Relaxed crystal structures

GdMgAlO4 (Pnma), relaxed in r2SCAN:
{"group": "Pnma", "cell": {"a": 9.022, "b": 3.022, "c": 10.637}, "sites": [["Gd", "4c", 0.7481, 0.25, 0.6566], ["Al", "4c", 0.4264, 0.25, 0.1066], ["Mg", "4c", 0.4243, 0.25, 0.6084], ["O", "4c", 0.23, 0.25, 0.1667], ["O", "4c", 0.1141, 0.25, 0.4772], ["O", "4c", 0.5159, 0.25, 0.7946], ["O", "4c", 0.4142, 0.25, 0.4193]]}

GdBeAlO4 (Pnma), relaxed in r2SCAN:
{"group": "Pbnm", "cell": {"a": 4.648, "b": 10.642, "c": 6.06}, "sites": [["Al", "4a", 0, 0, 0], ["Gd", "4c", 0.9655, 0.2783, 0.25], ["Be", "4c", 0.4067, 0.074, 0.25], ["O", "4c", 0.7501, 0.0701, 0.25], ["O", "4c", 0.2878, 0.4376, 0.25], ["O", "8d", 0.242, 0.1394, 0.0373]]}

Gd3Be2AlO8 (P21/c), relaxed in r2SCAN:
{"group": "P2_1/a", "cell": {"a": 12.882, "b": 5.106, "c": 9.011, "beta": 92.96}, "sites": [["Gd", "4e", 0.2593, 0.1849, 0.2083], ["Gd", "4e", 0.0749, 0.2303, 0.9137], ["Gd", "4e", 0.1062, 0.7399, 0.4385], ["Al", "4e", 0.0091, 0.2539, 0.256], ["Be", "4e", 0.1292, 0.2484, 0.5987], ["Be", "4e", 0.141, 0.7258, 0.0981], ["O", "4e", 0.0633, 0.2125, 0.4443], ["O", "4e", 0.0597, 0.4467, 0.6956], ["O", "4e", 0.118, 0.9622, 0.6886], ["O", "4e", 0.2341, 0.4209, 0.5829], ["O", "4e", 0.07, 0.7216, 0.9357], ["O", "4e", 0.2571, 0.8009, 0.0686], ["O", "4e", 0.1205, 0.4627, 0.1889], ["O", "4e", 0.0833, 0.9637, 0.1894]]}

LiGdSiO4 (P4122), relaxed in r2SCAN:
{"group": "P4_122", "cell": {"a": 6.177, "c": 8.339}, "sites": [["Li", "4a", 0, 0.1447, 0], ["Gd", "4b", 0.5, 0.2013, 0], ["Si", "4c", 0.2583, 0.2583, 0.375], ["O", "8d", 0.0469, 0.2415, 0.2526], ["O", "8d", 0.4837, 0.2533, 0.2683]]}

GdMgBO4 (Pnma), relaxed in r2SCAN:
{"group": "Pbnm", "cell": {"a": 4.534, "b": 10.34, "c": 6.459}, "sites": [["Mg", "4a", 0, 0, 0], ["Gd", "4c", 0.9351, 0.283, 0.25], ["B", "4c", 0.3958, 0.0808, 0.25], ["O", "4c", 0.7131, 0.0711, 0.25], ["O", "4c", 0.2544, 0.4496, 0.25], ["O", "8d", 0.2721, 0.1528, 0.0655]]}

Gd3Be4ScAl4O16 (Pm), relaxed in r2SCAN:
{"group": "Pm", "cell": {"a": 10.532, "b": 5.957, "c": 4.634, "beta": 89.81}, "sites": [["Sc", "1a", 0.277, 0, 0.976], ["Gd", "1b", 0.2229, 0.5, 0.47], ["Gd", "1b", 0.7214, 0.5, 0.0275], ["Gd", "1a", 0.7782, 0, 0.5174], ["Al", "2c", 0.0065, 0.2482, -0.0066], ["Al", "2c", 0.4944, 0.2471, 0.5052], ["Be", "1a", 0.0862, 0, 0.3999], ["Be", "1b", 0.4203, 0.5, 0.9207], ["Be", "1b", 0.9275, 0.5, 0.5905], ["Be", "1a", 0.5673, 0, 0.0871], ["O", "1a", 0.084, 0, 0.7439], ["O", "1b", 0.4265, 0.5, 0.2647], ["O", "1b", 0.9347, 0.5, 0.2479], ["O", "1a", 0.5683, 0, 0.7422], ["O", "1a", 0.4284, 0, 0.2763], ["O", "1b", 0.063, 0.5, 0.7831], ["O", "1b", 0.5563, 0.5, 0.7211], ["O", "1a", 0.9457, 0, 0.21], ["O", "2c", 0.1512, 0.2106, 0.2233], ["O", "2c", 0.3546, 0.2746, 0.7625], ["O", "2c", 0.8626, 0.2824, 0.7555], ["O", "2c", 0.6347, 0.2146, 0.2547]]}

GdMgAlO4 (P21/c), relaxed in r2SCAN:
{"group": "P2_1/c", "cell": {"a": 6.088, "b": 10.46, "c": 9.071, "beta": 90.04}, "sites": [["Gd", "4e", 0.1194, 0.6532, 0.7557], ["Gd", "4e", 0.6198, 0.6539, 0.7562], ["Al", "4e", 0.1257, 0.1066, 0.4221], ["Mg", "4e", 0.6263, 0.1099, 0.421], ["Al", "4e", 0.132, 0.6144, 0.4343], ["Mg", "4e", 0.6292, 0.6084, 0.4302], ["O", "4e", 0.1103, 0.1603, 0.2157], ["O", "4e", 0.6402, 0.1708, 0.2019], ["O", "4e", 0.1188, 0.4737, 0.1117], ["O", "4e", 0.6354, 0.4748, 0.1263], ["O", "4e", 0.1024, 0.778, 0.5197], ["O", "4e", 0.6445, 0.786, 0.5272], ["O", "4e", 0.1219, 0.4381, 0.4123], ["O", "4e", 0.6364, 0.4167, 0.4194]]}

GdMgAlO4 (Pnma), relaxed in r2SCAN:
{"group": "Pnma", "cell": {"a": 9.221, "b": 3.022, "c": 10.446}, "sites": [["Gd", "4c", 0.7631, 0.25, 0.6535], ["Mg", "4c", 0.4166, 0.25, 0.1078], ["Al", "4c", 0.4426, 0.25, 0.6128], ["O", "4c", 0.1876, 0.25, 0.1614], ["O", "4c", 0.1233, 0.25, 0.4674], ["O", "4c", 0.5328, 0.25, 0.7692], ["O", "4c", 0.4167, 0.25, 0.4366]]}
